Relaxed point defects in Ca2HfY2Si3O13 (P-1)

Each is one defect in a periodic cell, named by the atoms that it adds and removes. Nearby atoms may have rearranged, and its site needn't be the most stable one. Unless it was free, the lattice is the bulk crystal's, which may come from another functional.

Hf in place of one O atom (Ca12Hf7O77Si18Y12, charge +4), loosely relaxed in r2SCAN+rVV10:
126
Lattice="-4.6835 6.5733 -7.9441 -4.4098 6.9008 7.9448 9.2774 6.7374 0.0008" pbc="T T T"
O -2.782 9.474 -6.237
O -2.524 7.052 -6.009
O 1.728 11.905 -5.717
Ca -0.127 6.598 -5.271
O 4.087 13.099 -5.283
Ca 0.173 10.037 -5.226
Si -2.67 8.372 -5.035
O 3.87 10.603 -4.952
O 1.876 8.116 -4.78
Si 3.033 11.989 -4.776
O 1.768 14.751 -4.439
O -4.015 8.391 -4.176
O -1.307 8.474 -4.191
O -3.234 4.828 -3.796
O -0.518 4.937 -3.752
O -3.173 11.716 -3.78
O -0.425 11.824 -3.715
Si 1.654 8.186 -3.17
O 2.853 12.104 -3.169
Si -1.886 4.922 -2.926
O 0.812 9.561 -2.915
Si -1.814 11.731 -2.932
Si 1.58 14.905 -2.831
Ca -4.458 6.705 -2.695
O 0.637 7.014 -2.727
Ca -4.761 10.015 -2.732
Ca 4.527 10.083 -2.662
O 0.736 16.286 -2.592
Ca 4.666 6.727 -2.527
Y -1.38 15.306 -2.256
O 2.949 8.253 -2.196
O 0.517 13.841 -2.055
Y 1.166 11.46 -1.971
O 2.965 14.888 -1.976
Y -1.126 1.662 -1.854
Y 1.008 4.961 -1.908
O -2.024 6.234 -1.948
Y -1.078 8.276 -1.924
O -1.814 10.46 -1.884
O -1.919 12.94 -1.766
Y 1.046 18.413 -1.831
O -1.799 3.825 -1.718
O -3.537 8.469 -1.474
O 5.745 8.551 -1.49
O -3.536 15.379 -1.537
O 4.982 5.145 -0.824
O 2.855 10.367 -0.751
O -4.23 11.752 -0.824
O 5.007 11.925 -0.818
O 2.759 3.656 -0.745
O 2.552 6.211 -0.587
O -6.47 10.32 -0.623
O -6.688 12.88 -0.439
O 2.412 12.846 -0.287
O 0.356 8.393 -0.196
O 0.313 1.608 -0.074
Si 3.535 4.97 -0.114
Hf 2.329 8.318 -0.085
Hf -2.325 11.437 -0.135
Si -5.681 11.642 -0.051
Si 3.594 11.678 -0.063
Hf -0.284 13.471 -0.051
Hf -2.176 5.095 -0.011
O -0.097 11.505 -0.037
Hf -6.814 15.064 0.019
Si -3.325 15.46 0.049
O -0.201 5.067 0.084
Hf 6.976 5.216 0.054
Si -3.389 8.323 0.099
Si 5.807 8.529 0.103
Hf 2.538 15.043 0.124
O -1.863 14.605 0.201
O -0.149 18.419 0.193
O -2.305 7.176 0.479
O 6.804 7.294 0.555
O -2.602 9.649 0.709
O 6.619 9.818 0.745
O 4.347 8.385 0.792
O -4.661 14.97 0.81
O -2.745 16.795 0.784
O -4.812 8.229 0.886
O 3.603 4.952 1.484
O -5.538 11.583 1.54
O 3.753 11.571 1.529
O 1.871 9.595 1.641
O 1.739 16.265 1.706
O 2.099 7.179 1.82
Y -0.778 8.489 1.847
Y -0.914 1.823 1.903
Y 1.197 5.086 1.863
Y -7.927 11.893 1.892
O -2.73 12.058 1.878
Y 1.497 11.74 1.997
O -0.394 13.223 2.038
Y -0.771 15.665 2.041
O 2.371 13.898 2.084
O -2.816 5.254 2.179
Ca 4.653 6.776 2.51
O -0.567 10.681 2.628
O -0.491 6.45 2.749
O -0.658 3.874 2.787
Si 2.05 8.474 2.796
Ca 5.075 10.146 2.753
Ca -4.215 10.162 2.806
Si -1.38 12.082 2.817
Ca 4.734 13.49 2.782
Si 2.057 15.232 2.979
Si -1.5 5.233 3.125
O -2.593 8.388 3.251
O 3.467 8.578 3.57
O 0.802 8.546 3.792
O 0.667 15.171 3.784
O 3.392 15.54 3.817
O 1.474 11.811 4.221
O 4.179 11.79 4.208
O -1.574 12.26 4.415
O -1.716 5.222 4.741
Si -2.839 8.387 4.857
Ca -0.16 10.26 5.127
Si 2.844 11.916 5.079
Ca 0.132 6.847 5.24
O -3.876 7.186 5.21
O -3.632 9.771 5.197
O -1.536 8.338 5.827
O 2.798 13.218 6.057
O 2.93 10.795 6.264

Hf in place of one O atom (Ca12Hf7O77Si18Y12, charge +6), loosely relaxed in r2SCAN+rVV10:
126
Lattice="-4.6835 6.5733 -7.9441 -4.4098 6.9008 7.9448 9.2774 6.7374 0.0008" pbc="T T T"
O -2.828 9.462 -6.272
O 1.838 11.981 -5.832
O 4.423 12.832 -5.369
Ca 0.374 10.091 -5.268
O 3.699 10.332 -5.193
Si 3.14 11.827 -4.882
Hf -2.928 6.506 -4.683
O 1.776 8.207 -4.658
Si -2.824 9.251 -4.692
O 1.959 14.867 -4.521
O -4.051 8.227 -4.266
O -1.564 8.249 -4.339
O 6.053 11.264 -4.051
O -0.649 4.944 -3.96
O -2.887 10.72 -3.927
O -0.425 11.755 -3.719
O 2.954 11.978 -3.282
Si -1.945 4.755 -3.032
Si 1.584 8.239 -3.043
Si -1.78 11.511 -2.924
Si 1.646 15.048 -2.933
O -2.401 6.332 -2.669
O 0.557 7.004 -2.727
O 0.717 9.579 -2.747
Ca 4.406 9.995 -2.739
O 0.755 16.375 -2.694
O 0.713 13.85 -2.332
Ca -4.842 10.192 -2.19
Ca 4.464 13.516 -2.218
O 2.921 8.209 -2.132
O -2.393 12.796 -2.141
Y 0.973 4.926 -1.962
Y -1.137 15.118 -1.867
O 2.965 15.201 -1.942
Y -1.057 8.265 -1.779
Y 8.164 8.275 -1.8
Y 1.081 11.676 -1.842
O -1.773 3.897 -1.712
O -1.593 10.519 -1.653
O -3.441 8.557 -1.54
O 5.723 8.561 -1.543
O -3.531 15.226 -1.479
O 4.932 5.218 -0.906
O 5.115 11.758 -0.802
O -6.437 13.317 -0.812
O 2.688 3.789 -0.709
O 2.781 10.413 -0.68
O 2.754 12.967 -0.526
O 2.422 6.241 -0.413
O -6.671 10.775 -0.373
O -4.3 11.827 -0.222
O 0.386 1.623 -0.054
Si 3.541 5.071 -0.108
O 0.381 8.367 -0.077
O -0.194 18.594 -0.082
O -0.272 5.171 -0.024
Si 3.66 11.655 -0.047
Hf -2.134 11.791 0.013
Hf -2.228 4.994 0.14
Si -3.296 8.43 0.063
Hf 2.359 8.361 0.051
Si 5.814 8.479 0.05
O -0.165 12 0.07
Si -5.854 12.129 0.09
Si -3.415 15.225 0.107
Hf 2.461 15.014 0.15
O -2.284 7.143 0.281
O 0.547 15.61 0.281
O 6.898 7.287 0.407
O -2.34 13.991 0.446
O -4.747 8.25 0.746
O -2.477 9.714 0.665
O 6.641 9.757 0.729
O -2.642 16.561 0.695
O 4.4 8.34 0.826
O -4.857 15.058 0.869
Y 1.012 17.687 1.436
O 3.697 4.952 1.482
O 3.756 11.65 1.535
Y 1.21 5.221 1.598
O -6.37 12.591 1.631
Y -0.945 1.766 1.841
O 1.978 9.612 1.767
Y -0.778 8.498 1.918
Y 1.291 11.788 1.861
O 2.219 13.895 1.909
Y -0.901 15.082 1.931
O 2.638 16.309 1.889
O 2.205 7.195 1.984
O -2.747 11.881 2.134
O -2.72 5.197 2.21
O -0.52 3.83 2.595
Ca -4.333 10.065 2.622
Ca 4.665 6.8 2.656
O -0.542 10.564 2.707
O -0.448 13.114 2.714
Ca 4.793 13.458 2.714
Ca -4.193 13.559 2.692
O -0.373 6.375 2.766
Ca 4.95 10.125 2.792
Si 2.076 8.501 2.967
Si 2.226 15.144 2.986
Si -1.357 5.126 3.113
O -2.699 8.397 3.139
Si -1.416 11.869 3.089
O 0.779 15.317 3.63
O 0.716 8.518 3.795
O 3.433 8.583 3.839
O 3.505 15.09 3.928
O 1.549 11.812 4.082
O 4.264 11.843 4.197
O -1.554 5.11 4.724
Si -2.88 8.516 4.749
O -1.631 11.95 4.688
Si 2.876 11.85 4.984
O -3.81 9.799 5.116
O -3.741 7.231 5.231
Ca 0.124 10.284 5.195
Ca 0.296 13.618 5.171
Ca 0.034 6.985 5.318
O -1.532 8.69 5.629
Y 5.781 11.923 5.972
O 2.763 13.137 5.992
O 2.825 10.686 6.136
Hf -2.069 8.743 7.744
Hf 2.516 12.034 7.849

Hf in place of one O atom (Ca12Hf7O77Si18Y12, charge -2), loosely relaxed in r2SCAN+rVV10:
126
Lattice="-4.6835 6.5733 -7.9441 -4.4098 6.9008 7.9448 9.2774 6.7374 0.0008" pbc="T T T"
Hf -2.472 8.169 -7.892
O -2.894 9.449 -6.122
O -2.6 7.043 -5.996
O 1.7 11.843 -5.727
O 4.044 13.048 -5.307
Ca 0.214 9.966 -5.176
O 3.865 10.476 -5.212
Ca -0.052 13.325 -5.237
Si -2.646 8.316 -4.946
Si 3.071 11.844 -4.855
O 1.807 15.02 -4.813
O 1.82 8.201 -4.638
O -1.23 8.38 -4.207
O -3.951 8.299 -4.016
O -3.292 4.738 -3.859
O -0.587 4.983 -3.88
O -3.127 12.061 -3.836
O -0.476 11.615 -3.745
O 2.94 11.851 -3.246
Si 1.62 15.048 -3.203
Si -1.941 4.978 -3.028
Si 1.565 8.245 -3.026
Si -1.856 11.652 -2.946
Ca -4.835 10.028 -2.814
O 0.714 13.772 -2.782
O 0.7 16.345 -2.841
O 0.747 9.605 -2.671
Ca 4.478 10.036 -2.699
O 0.606 7.018 -2.581
Ca 4.596 6.69 -2.498
Ca 4.668 13.446 -2.485
O -2.312 10.222 -2.293
O 2.958 15.103 -2.334
O -2.145 6.314 -2.107
O 2.932 8.26 -2.131
Y 0.934 4.917 -1.888
Y 1.154 11.714 -1.932
Y -1.009 15.062 -1.872
O -1.706 3.899 -1.82
Y 8.084 8.407 -1.831
O -1.585 12.671 -1.657
Y -1.122 8.286 -1.616
O 5.701 8.514 -1.454
O -3.412 15.187 -1.527
O -4.592 11.886 -1.211
O 4.972 5.014 -0.818
O 5.158 11.716 -0.824
O 2.686 3.638 -0.669
O 2.895 10.427 -0.713
O 2.907 13.076 -0.72
O -6.9 10.486 -0.629
O 2.629 6.218 -0.53
O -6.883 12.986 -0.466
Hf -3.071 10.701 -0.383
Si -5.869 11.697 -0.218
O 0.262 1.648 -0.1
Si 3.526 4.927 -0.079
Hf -2.104 5.181 -0.073
O 0.563 8.33 -0.061
Si -4.132 8.632 -0.072
Si 3.684 11.756 -0.135
O 0.341 15.043 -0.115
Hf 2.451 8.376 0.008
Hf 2.467 15.066 0.002
O -0.095 4.893 0.081
Hf 6.965 5.139 0.055
Si 5.89 8.498 0.143
O 0.639 12.027 0.122
Si -3.373 15.31 0.074
O -0.185 18.53 0.146
O -1.231 10.277 0.239
O -1.783 7.06 0.302
O 6.844 7.216 0.513
Hf -1.271 12.424 0.453
O 6.821 9.745 0.627
O -2.296 14.191 0.584
O -2.643 16.637 0.715
O -4.815 15.107 0.782
O 4.471 8.406 0.916
O -5.138 8.102 1.231
O -5.539 11.729 1.355
O 3.632 4.894 1.517
O 3.72 11.779 1.461
Y -0.977 8.552 1.721
O 2.175 9.641 1.815
O 1.883 16.331 1.812
Y 1.327 18.575 1.814
Y -0.849 1.825 1.884
Y 1.209 5.141 1.86
O 2.22 7.189 1.879
Y -0.733 15.365 1.902
O 1.983 13.88 1.974
O -2.838 5.179 2.058
Y 1.462 11.747 2.076
O -2.792 11.781 2.18
O -0.602 13.035 2.422
Ca -4.499 10.053 2.628
Ca -4.458 13.485 2.576
O -0.549 6.42 2.694
Ca 4.805 10.135 2.668
O -0.622 3.872 2.818
Ca 4.798 13.465 2.794
Si 2.05 8.44 2.914
O -0.561 10.546 2.895
Si -1.552 5.2 3.047
Si 2.003 15.167 2.961
Si -1.486 11.839 3.15
O -2.687 8.359 3.248
O 0.674 8.519 3.697
O 3.366 8.473 3.841
O 0.622 15.155 3.81
O 3.316 15.297 3.875
O 4.025 11.817 4.115
O 1.366 11.786 4.347
O -1.885 5.243 4.633
O -1.618 12.051 4.737
Si -2.918 8.415 4.849
Ca -0.007 6.883 5.07
Si 2.778 11.845 5.106
O -3.93 7.201 5.235
O -3.746 9.768 5.17
Ca -0.062 10.149 5.235
O -1.603 8.394 5.811
Y 5.571 11.828 6.058
O 2.772 13.148 6.088
O 3.017 10.71 6.247

Hf in place of one O atom (Ca12Hf7O77Si18Y12, charge -4), loosely relaxed in r2SCAN+rVV10:
126
Lattice="-4.6835 6.5733 -7.9441 -4.4098 6.9008 7.9448 9.2774 6.7374 0.0008" pbc="T T T"
O -2.826 9.464 -6.199
O -2.605 7.033 -6.119
O 1.642 11.834 -5.708
O 3.906 10.463 -5.256
O 3.98 13.006 -5.261
Ca 0.181 9.973 -5.172
Si -2.676 8.304 -5.061
Ca -0.222 13.229 -5.085
Si 3.014 11.77 -4.852
O 1.834 14.997 -4.803
O 2.018 8.297 -4.7
O -1.286 8.304 -4.258
O -4.031 8.254 -4.209
O -3.297 11.98 -3.96
O -3.289 4.942 -3.87
O -0.572 5.015 -3.792
O -0.753 11.475 -3.652
O 2.825 11.737 -3.243
Si 1.615 15.021 -3.199
Si 1.721 8.245 -3.116
Ca -4.828 10.073 -3.099
Si -1.948 5.005 -2.984
O 0.732 16.339 -2.853
O 0.84 9.574 -2.806
Ca 4.535 10.006 -2.77
Si -2.19 11.451 -2.76
O 0.679 13.744 -2.818
O 0.737 7.033 -2.698
Ca 4.53 13.349 -2.729
Ca -4.449 13.355 -2.389
O 2.956 15.106 -2.307
O 3.002 8.248 -2.093
Y -1.149 1.633 -1.896
O -1.912 3.767 -1.909
Y 0.973 4.972 -1.927
O -2.039 6.24 -1.892
Y -0.995 8.443 -1.947
Y 0.825 11.644 -1.858
O -1.886 12.955 -1.874
Y 1.12 18.425 -1.905
Y -1.013 15.048 -1.824
O 5.689 8.433 -1.471
O -3.412 15.319 -1.478
O -1.133 10.616 -1.195
O 4.97 11.428 -0.987
O 4.963 5.141 -0.817
O 2.737 3.644 -0.681
Hf -3.332 10.144 -0.718
O 2.883 13.068 -0.665
O 2.533 10.436 -0.621
O -6.465 12.977 -0.587
O -6.917 10.504 -0.513
O 2.467 6.187 -0.442
Si -3.647 7.888 -0.262
Si -5.469 11.608 -0.175
Si 3.565 11.658 -0.193
O 0.524 15.114 -0.183
O 0.322 1.645 -0.148
Hf -2.26 4.887 -0.08
Si 3.521 4.966 -0.088
O 0.349 8.287 -0.084
Hf 2.509 15.195 -0.079
O -0.258 4.91 -0.042
Hf 7.004 5.147 0.008
Hf 2.29 8.355 0.039
O -3.936 12.514 0.021
Hf -6.792 15.056 -0.033
Si 5.802 8.407 0.114
Si -3.283 15.369 0.12
O -0.128 18.705 0.067
Hf -1.851 12.224 0.157
O 0.186 12.283 0.247
O -3.222 6.544 0.539
O 6.819 7.188 0.515
O -2.051 14.331 0.472
O 6.749 9.663 0.586
O -2.587 16.724 0.708
O -4.729 15.21 0.845
O 4.37 8.384 0.876
O -4.835 8.556 0.897
O -2.37 10.349 1.021
O 3.683 11.624 1.409
O 3.629 4.929 1.507
O -5.674 11.534 1.502
Y 1.37 18.506 1.728
Y -0.873 1.741 1.829
Y 1.176 5.153 1.786
Y -0.978 8.73 1.76
O 1.84 9.6 1.807
O 1.844 16.261 1.762
O 2.16 7.209 1.903
Y -0.551 15.295 1.886
Y 1.386 11.848 1.963
O 2.367 13.884 2.001
O -2.929 4.91 2.234
O -0.751 6.436 2.239
O -2.683 12.293 2.446
Ca -4.589 13.41 2.394
Ca 4.78 13.472 2.528
O -0.614 3.883 2.646
Ca 4.773 10.098 2.733
Ca -4.177 10.223 2.656
O -0.286 13.234 2.842
O -0.553 10.684 2.868
Si 2.216 15.211 2.94
Si -1.539 5.221 2.962
Si 1.905 8.433 2.964
O -2.663 8.359 3.213
Si -1.335 12.067 3.251
O 0.523 8.383 3.756
O 3.247 8.574 3.847
O -5.703 8.677 3.762
O 0.903 15.235 3.857
O 4.198 11.894 4.124
O 1.535 11.653 4.256
O -1.669 5.335 4.58
Si -2.849 8.42 4.822
O -1.472 12.032 4.869
Si 2.91 11.836 5.055
O -3.656 9.799 5.153
Ca -0.024 10.159 5.212
O -3.838 7.222 5.278
Ca 0.332 13.571 5.299
O -1.526 8.422 5.767
O 2.762 13.171 5.995
O 3.1 10.747 6.251

Hf in place of one O atom (Ca12Hf7O77Si18Y12, charge +3, atomic moments summing to 0.8 μB), loosely relaxed in r2SCAN+rVV10:
126
Lattice="-4.6835 6.5733 -7.9441 -4.4098 6.9008 7.9448 9.2774 6.7374 0.0008" pbc="T T T"
Hf 2.318 11.695 -7.906
O -2.768 9.486 -6.213
O -2.581 7.052 -6.011
O 1.727 11.771 -5.787
Ca 0.157 9.957 -5.279
O 4.033 13.037 -5.26
Ca -0.133 6.577 -5.239
Si -2.703 8.364 -5.03
O 3.882 10.496 -5.043
Si 3.024 11.854 -4.816
O 1.81 8.029 -4.749
O 1.867 14.818 -4.519
O -4.068 8.391 -4.198
O -1.357 8.445 -4.16
O -3.275 4.823 -3.789
O -3.163 11.667 -3.763
O -0.426 11.763 -3.767
O -0.562 4.922 -3.745
O 2.786 11.947 -3.21
Si 1.615 8.126 -3.149
Si -1.926 4.927 -2.921
O 0.766 9.5 -2.938
Si -1.792 11.725 -2.925
Si 1.634 14.986 -2.922
Ca -4.747 10.058 -2.751
Ca -4.513 6.713 -2.714
O 0.595 6.977 -2.663
Ca 4.493 10.064 -2.684
O 0.777 16.352 -2.709
Ca 4.67 6.715 -2.55
Y -1.449 15.339 -2.373
O 0.586 13.843 -2.301
O 2.925 8.235 -2.194
O -2.085 6.244 -1.952
Y 1.076 11.345 -1.984
O 2.976 14.946 -1.996
Y 0.995 4.927 -1.891
Y -1.121 8.3 -1.899
O -1.847 13.01 -1.854
Y 1.06 18.443 -1.863
Y -1.118 1.665 -1.848
O -1.714 10.552 -1.782
O -1.823 3.84 -1.702
O -3.531 8.529 -1.504
O 5.749 8.545 -1.5
O -3.503 15.238 -1.442
O -4.212 11.818 -0.853
O 4.984 5.089 -0.81
O 2.8 10.377 -0.752
O 4.915 11.996 -0.823
O 2.735 3.65 -0.706
O 2.543 6.204 -0.56
O -6.469 10.41 -0.641
O -6.66 12.955 -0.475
Hf -0.02 13.619 -0.397
O 2.251 12.857 -0.319
O 0.353 8.474 -0.214
O 0.312 1.65 -0.07
Si 3.529 4.964 -0.101
Hf 2.319 8.314 -0.082
Si -5.653 11.727 -0.075
Si 3.501 11.72 -0.079
Hf -2.196 5.144 -0.026
Hf -2.299 11.699 -0.004
Hf -6.81 15.086 0.024
O -0.235 5.112 0.102
Si -3.362 8.436 0.078
Si 5.8 8.515 0.093
O -0.231 11.663 0.104
Si -3.257 15.18 0.137
Hf 2.565 15.198 0.135
O -0.124 18.502 0.136
O -2.267 7.273 0.428
O -2.142 13.95 0.441
O 6.76 7.259 0.575
O -2.605 9.769 0.689
O 6.599 9.82 0.73
O -2.515 16.52 0.744
O 4.326 8.382 0.755
O -4.773 8.268 0.869
O -4.696 14.997 0.88
O 3.615 4.957 1.494
O -5.512 11.648 1.513
O 3.683 11.63 1.509
O 1.824 9.613 1.65
O 2.087 7.195 1.808
Y -0.781 8.554 1.828
O 1.868 16.349 1.751
Y -0.937 1.802 1.911
Y 1.209 5.098 1.87
Y -7.95 11.878 1.883
Y 1.391 11.795 1.998
O 2.343 13.954 2.03
Y -0.797 15.429 2.034
O -2.796 5.32 2.135
O -2.743 11.948 2.087
O -0.391 13.165 2.368
Ca 4.739 6.755 2.493
Ca 5.087 10.208 2.701
Ca 4.718 13.528 2.75
O -0.657 3.914 2.753
O -0.463 6.51 2.756
Si 2.127 8.495 2.778
Ca -4.227 10.167 2.784
O -0.56 10.601 2.793
Si -1.381 12.009 2.996
Si 2.088 15.259 2.986
Si -1.483 5.284 3.097
O -2.612 8.383 3.229
O 3.601 8.585 3.441
O 0.72 15.206 3.811
O 3.438 15.484 3.825
O 1.037 8.557 3.942
O 4.182 11.839 4.189
O 1.478 11.856 4.224
O -1.588 12.153 4.601
O -1.704 5.262 4.71
Si -2.827 8.406 4.84
Si 2.85 11.952 5.061
Ca 0.164 6.859 5.236
O -3.851 7.203 5.226
O -3.648 9.77 5.191
Ca -0.056 10.238 5.245
O -1.509 8.379 5.791
O 2.808 13.221 6.08
O 2.891 10.8 6.22

Hf in place of one O atom (Ca12Hf7O77Si18Y12, charge +1, atomic moments summing to 0.9 μB), loosely relaxed in r2SCAN+rVV10:
126
Lattice="-4.6835 6.5733 -7.9441 -4.4098 6.9008 7.9448 9.2774 6.7374 0.0008" pbc="T T T"
O -2.791 9.492 -6.204
O -2.587 7.06 -6.01
O 1.732 11.806 -5.773
Ca -0.1 6.592 -5.278
O 4.055 13.057 -5.274
Ca 0.16 9.983 -5.238
O 3.912 10.522 -5.11
Si -2.697 8.366 -5.022
Si 3.052 11.87 -4.83
O 1.756 8.107 -4.722
O 1.856 14.807 -4.545
O -4.051 8.391 -4.173
O -1.346 8.449 -4.158
O -3.272 4.838 -3.794
O -0.563 4.935 -3.77
O -3.181 11.697 -3.796
O -0.451 11.753 -3.771
O 2.858 11.923 -3.22
Si 1.588 8.178 -3.113
Si -1.92 4.941 -2.931
Si -1.821 11.734 -2.933
Si 1.645 14.961 -2.933
O 0.747 9.541 -2.834
Ca -4.507 6.713 -2.686
O 0.589 6.998 -2.658
Ca -4.707 10.07 -2.709
Ca 4.476 10.062 -2.715
O 0.811 16.353 -2.745
Ca 4.679 6.725 -2.561
O 0.645 13.813 -2.307
O 2.924 8.235 -2.19
Y -1.289 15.3 -2.172
O -2.063 6.252 -1.952
O 3.012 14.977 -2.044
Y 0.995 4.947 -1.91
Y -1.12 8.34 -1.863
Y 1.08 11.495 -1.944
O -1.859 13.004 -1.866
Y 1.07 18.427 -1.862
Y -1.131 1.658 -1.848
O -1.809 10.541 -1.822
O -1.816 3.839 -1.726
O -3.543 8.498 -1.465
O 5.724 8.559 -1.493
O -3.498 15.277 -1.477
O -4.213 11.817 -0.878
O 4.974 5.098 -0.836
O 4.98 11.931 -0.823
O 2.716 3.666 -0.72
O -6.495 10.445 -0.657
O 2.83 10.355 -0.736
O 2.544 6.209 -0.552
O -6.659 12.977 -0.48
O 2.384 12.851 -0.362
O 0.365 8.351 -0.159
O 0.293 1.67 -0.069
Si 3.529 4.965 -0.111
Hf 2.326 8.318 -0.055
Si -5.639 11.742 -0.099
Si 3.556 11.69 -0.079
Hf 0.014 13.586 -0.147
Hf -2.189 5.138 -0.024
Hf 6.993 5.138 0.024
Hf -2.187 11.762 -0.016
Hf -6.825 15.095 0.018
O -0.222 5.078 0.078
Si -3.362 8.436 0.121
Si 5.805 8.517 0.1
O -0.141 11.414 0.085
Si -3.326 15.223 0.115
Hf 2.508 15.187 0.079
O -0.133 18.567 0.12
O -2.291 7.235 0.45
O 6.784 7.264 0.544
O -2.303 13.98 0.485
O -2.546 9.741 0.695
O 6.615 9.815 0.728
O -2.59 16.572 0.729
O 4.35 8.375 0.798
O -4.774 15.07 0.849
O -4.766 8.292 0.923
O 3.632 4.942 1.481
O 3.713 11.604 1.514
O -5.506 11.685 1.492
O 1.865 9.578 1.67
Y -0.787 8.563 1.844
O 1.964 16.373 1.774
Y -0.929 1.808 1.916
Y 1.203 5.105 1.854
O 2.145 7.169 1.852
Y 1.382 11.743 1.926
Y -7.931 11.869 1.86
O 2.294 13.927 1.99
Y -0.862 15.45 1.992
O -2.811 5.279 2.148
O -2.762 11.923 2.111
O -0.426 13.143 2.247
Ca 4.698 6.76 2.544
O -0.481 6.479 2.702
Ca -4.267 10.147 2.736
Ca 5.054 10.172 2.737
Ca 4.709 13.513 2.729
O -0.657 3.898 2.759
Si 2.096 8.466 2.833
O -0.557 10.608 2.816
Si -1.388 12.007 2.978
Si 2.077 15.231 2.956
Si -1.487 5.265 3.095
O -2.626 8.366 3.237
O 3.53 8.571 3.565
O 0.861 8.527 3.837
O 0.695 15.194 3.771
O 3.42 15.405 3.833
O 1.489 11.848 4.187
O 4.199 11.846 4.196
O -1.562 12.202 4.583
O -1.695 5.276 4.707
Si -2.837 8.409 4.844
Si 2.849 11.945 5.043
O -3.661 9.777 5.177
Ca -0.039 10.24 5.205
Ca 0.175 6.864 5.254
O -3.851 7.207 5.256
O -1.517 8.397 5.792
O 2.772 13.228 6.048
O 2.91 10.815 6.219

Hf in place of one O atom (Ca12Hf7O77Si18Y12, charge +5, atomic moments summing to 0.6 μB), loosely relaxed in r2SCAN+rVV10:
126
Lattice="-4.6835 6.5733 -7.9441 -4.4098 6.9008 7.9448 9.2774 6.7374 0.0008" pbc="T T T"
O -2.758 9.475 -6.238
O -2.526 7.047 -6.016
O 1.721 11.882 -5.718
Ca -0.132 6.588 -5.27
O 4.074 13.088 -5.27
Ca 0.152 10.021 -5.249
Si -2.668 8.366 -5.041
O 3.854 10.586 -4.932
O 1.87 8.063 -4.779
Si 3.02 11.974 -4.768
O 1.783 14.776 -4.429
O -4.018 8.395 -4.189
O -1.307 8.454 -4.193
O -3.237 4.819 -3.807
O -3.161 11.756 -3.77
O -0.517 4.934 -3.743
O -0.418 11.836 -3.701
Si 1.652 8.159 -3.171
O 2.817 12.107 -3.164
O 0.802 9.536 -2.956
Si -1.893 4.916 -2.931
Si -1.808 11.738 -2.915
Ca -4.74 10.028 -2.751
Si 1.604 14.94 -2.827
Ca -4.457 6.701 -2.724
O 0.635 7.002 -2.702
Ca 4.535 10.083 -2.649
O 0.74 16.299 -2.56
Ca 4.655 6.727 -2.508
Y -1.407 15.312 -2.292
O 2.943 8.265 -2.197
O -2.045 6.226 -1.952
Y 1.148 11.396 -2.003
O 0.535 13.882 -2.033
O 2.975 14.881 -1.952
Y -1.127 1.666 -1.855
Y 1.014 4.955 -1.902
Y -1.085 8.259 -1.934
O -1.833 10.445 -1.893
Y 1.037 18.433 -1.833
O -1.83 3.82 -1.72
O -1.875 12.925 -1.716
O -3.544 8.461 -1.477
O 5.747 8.537 -1.488
O -3.518 15.351 -1.528
O -4.246 11.766 -0.852
O 4.993 5.136 -0.805
O 2.826 10.384 -0.755
O 4.939 11.996 -0.817
O 2.765 3.658 -0.741
O 2.565 6.215 -0.599
O -6.443 10.315 -0.617
O -6.701 12.878 -0.437
O 0.353 8.45 -0.21
O 2.26 12.839 -0.243
O 0.318 1.608 -0.076
Si 3.538 4.973 -0.107
Hf 2.323 8.322 -0.089
Hf -2.385 11.4 -0.128
Si -5.682 11.658 -0.051
Si 3.535 11.706 -0.064
Hf -0.137 13.462 -0.13
Hf -2.179 5.09 -0.021
O -0.233 11.546 -0.046
Hf -6.812 15.066 0.021
O -0.21 5.066 0.082
Hf 6.978 5.203 0.071
Si -3.366 8.293 0.087
Si 5.803 8.523 0.104
Hf 2.639 15.095 0.144
Si -3.274 15.416 0.054
O -1.754 14.595 0.162
O -0.146 18.407 0.199
O -2.266 7.174 0.467
O 6.788 7.288 0.58
O -2.627 9.635 0.715
O 6.612 9.818 0.739
O 4.337 8.396 0.788
O -4.616 14.927 0.808
O -2.706 16.752 0.801
O -4.782 8.193 0.888
O 3.594 4.965 1.492
O -5.522 11.574 1.536
O 3.73 11.604 1.522
O 1.88 9.611 1.642
O 1.709 16.254 1.677
O 2.066 7.189 1.796
O -2.691 12.099 1.827
Y -0.919 1.819 1.903
Y 1.193 5.086 1.868
Y -0.762 8.49 1.852
Y -7.938 11.896 1.892
O -0.34 13.232 2.019
Y 1.513 11.748 2.07
O 2.376 13.921 2.072
Y -0.806 15.635 2.071
O -2.82 5.258 2.172
Ca 4.67 6.775 2.497
O -0.559 10.691 2.62
Ca 5.064 10.153 2.723
O -0.655 3.879 2.783
O -0.495 6.455 2.759
Si 2.059 8.476 2.783
Ca -4.201 10.168 2.833
Si -1.353 12.107 2.793
Ca 4.738 13.488 2.804
Si 2.047 15.243 2.978
Si -1.506 5.234 3.122
O -2.582 8.401 3.252
O 3.486 8.558 3.544
O 0.83 8.561 3.804
O 0.665 15.172 3.791
O 3.386 15.563 3.806
O 4.155 11.777 4.205
O 1.459 11.826 4.267
O -1.579 12.279 4.388
O -1.724 5.215 4.738
Si -2.836 8.39 4.857
Ca -0.16 10.258 5.149
Si 2.841 11.917 5.106
Ca 0.115 6.852 5.223
O -3.879 7.188 5.193
O -3.635 9.771 5.2
O -1.538 8.34 5.832
O 2.823 13.214 6.087
O 2.928 10.784 6.278
